Relaxed point defects in Rb2SeF6 (Fm-3m)

Each is one defect in a periodic cell, named by the atoms that it adds and removes. Nearby atoms may have rearranged, and its site needn't be the most stable one. Unless it was free, the lattice is the bulk crystal's, which may come from another functional.

Sr in place of one Rb atom (F36Rb11Se6Sr, charge +1), loosely relaxed in r2SCAN+rVV10:
54
Lattice="8.5113 -4.2557 4.2557 8.5113 4.2557 -4.2557 4.2557 8.5113 4.2557" pbc="T T T"
Se 8.49 4.311 -4.179
F 8.437 4.357 -2.24
Sr 10.402 6.312 -2.083
F 10.514 8.219 -0.353
F 10.638 4.572 -0.256
F 8.415 6.489 -0.239
F 12.719 2.369 -0.121
F 14.541 4.341 -0.073
Se 12.671 4.362 -0.083
F 12.751 6.247 -0.119
F 6.595 -0.001 0.029
Se 8.555 -0.007 0.007
F 15.139 0.006 0.045
F 8.567 1.956 -0.013
F 6.011 4.227 0.021
F 12.751 10.868 0.045
F 4.361 2.312 0.112
Se 4.192 4.165 0.078
F 2.008 0.303 0.282
F 4.356 4.107 1.939
F 12.729 4.38 1.887
F 8.489 8.45 1.894
F 17.064 8.514 1.933
F 8.587 -0.027 1.965
Rb 6.387 -2.091 2.116
Rb 10.665 -2.137 2.143
Rb 6.548 2.123 2.137
Rb 10.697 2.142 2.125
Rb 14.638 2.131 2.111
Rb 10.625 6.421 2.135
Rb 14.894 6.435 2.083
Rb 10.635 10.542 2.117
Rb 14.886 10.632 2.108
Rb 6.373 6.407 2.196
F 12.77 -0.128 2.336
F 4.187 0.221 2.27
F 16.901 4.167 2.276
F 8.55 4.298 2.295
F 12.782 8.493 2.321
Se 16.999 4.186 4.169
F 15.14 4.251 4.207
F 17.043 6.103 4.151
F 14.741 8.487 4.239
F 8.578 2.306 4.268
F 6.591 4.254 4.253
Se 8.551 4.269 4.255
F 10.481 4.284 4.267
F 8.522 6.207 4.284
F 12.806 6.575 4.254
F 12.779 1.919 4.376
F 8.396 -2.287 4.468
F 10.637 -0.458 4.684
Rb 10.67 2.115 6.361
F 12.757 4.369 6.649

Sr in place of one Rb atom (F36Rb11Se6Sr, charge -1), loosely relaxed in r2SCAN+rVV10:
54
Lattice="8.5113 -4.2557 4.2557 8.5113 4.2557 -4.2557 4.2557 8.5113 4.2557" pbc="T T T"
F 8.208 4.581 -2.356
Sr 9.758 6.557 -2.306
F 10.547 4.922 -0.59
F 12.581 2.443 -0.327
F 8.035 6.625 -0.278
Se 12.531 4.493 -0.21
F 10.331 8.093 -0.182
F 8.647 1.985 -0.094
F 4.63 2.209 -0.147
F 6.177 4.206 -0.136
F 14.355 4.393 -0.091
F 12.783 6.298 -0.135
Se 8.602 -0.027 0.03
Se 4.362 4.049 -0.042
F 12.799 9.908 -0.042
F 6.647 -0.059 0.075
F 2.005 0.527 0.386
F 16.578 2.936 0.494
F 4.566 3.941 1.796
Rb 14.491 2.151 1.945
F 12.602 4.455 1.871
Rb 10.926 10.59 1.883
Rb 14.694 10.754 1.86
F 8.694 0.024 2.012
F 17.157 8.339 1.966
Rb 6.659 2.106 2.116
Rb 10.781 2.112 2.116
Rb 14.842 6.354 2.074
F 8.256 8.308 2.126
F 12.793 -0.117 2.204
Rb 10.537 6.422 2.181
Rb 10.598 -2.154 2.305
Rb 6.531 -2.082 2.345
F 4.281 0.302 2.253
F 8.695 4.202 2.302
Rb 6.268 6.216 2.364
F 12.783 8.336 2.398
F 16.912 4.542 2.533
F 19.352 8.366 4.055
Se 8.489 -4.153 4.158
F 14.773 8.415 4.189
F 12.837 1.781 4.341
F 8.764 2.26 4.34
F 15.026 4.48 4.286
F 6.769 4.065 4.358
Se 8.705 4.176 4.371
F 10.625 4.231 4.445
Se 16.865 4.262 4.383
F 12.833 6.595 4.358
F 8.607 6.141 4.5
F 17.036 6.15 4.526
F 10.807 -0.402 4.634
Rb 10.922 1.916 6.528
F 12.928 4.096 6.471

Sr in place of one Rb atom (F36Rb11Se6Sr, atomic moments summing to 0.8 μB), loosely relaxed in r2SCAN+rVV10:
54
Lattice="8.5113 -4.2557 4.2557 8.5113 4.2557 -4.2557 4.2557 8.5113 4.2557" pbc="T T T"
F 8.465 4.287 -2.298
Rb 10.616 2.252 -2.175
Sr 10.229 6.277 -2.215
F 10.697 4.701 -0.35
F 10.5 8.137 -0.395
F 8.328 6.46 -0.21
F 12.684 2.411 -0.133
F 12.946 6.259 -0.06
F 6.601 -0.014 0.025
Se 8.557 0.007 0.013
F 8.569 1.978 -0.012
F 6.044 4.323 -0.007
F 14.583 4.267 0.022
Se 12.743 4.389 -0.044
F 12.648 10.783 -0.018
F 4.473 2.383 0.128
Se 4.221 4.219 0.13
F 2.419 0.463 0.472
F 8.481 8.391 1.885
F 16.988 8.562 1.868
F 8.599 -0.012 1.972
Rb 14.661 1.971 1.971
F 4.459 4.183 1.983
F 12.789 4.357 1.982
Rb 10.585 10.628 2.039
Rb 6.565 2.149 2.127
Rb 10.704 2.164 2.148
Rb 10.668 6.414 2.11
Rb 14.897 6.436 2.114
Rb 6.411 -2.174 2.191
F 8.561 4.342 2.236
Rb 6.356 6.439 2.225
Rb 10.654 -2.201 2.274
F 16.817 4.106 2.263
F 12.786 8.513 2.327
F 12.678 -0.098 2.393
F 4.429 0.164 2.381
Se 16.967 4.133 4.163
F 15.126 4.177 4.237
Se 8.525 4.287 4.238
F 16.929 6.058 4.157
F 18.904 8.426 4.207
F 14.738 8.515 4.241
Se 21.224 8.458 4.227
F 8.491 -2.317 4.34
F 8.535 2.292 4.288
F 6.575 4.319 4.25
F 10.455 4.302 4.294
F 8.539 6.192 4.281
F 12.832 6.593 4.269
F 12.761 1.971 4.386
F 10.673 -0.382 4.736
Rb 10.589 2.131 6.412
F 12.705 4.249 6.552
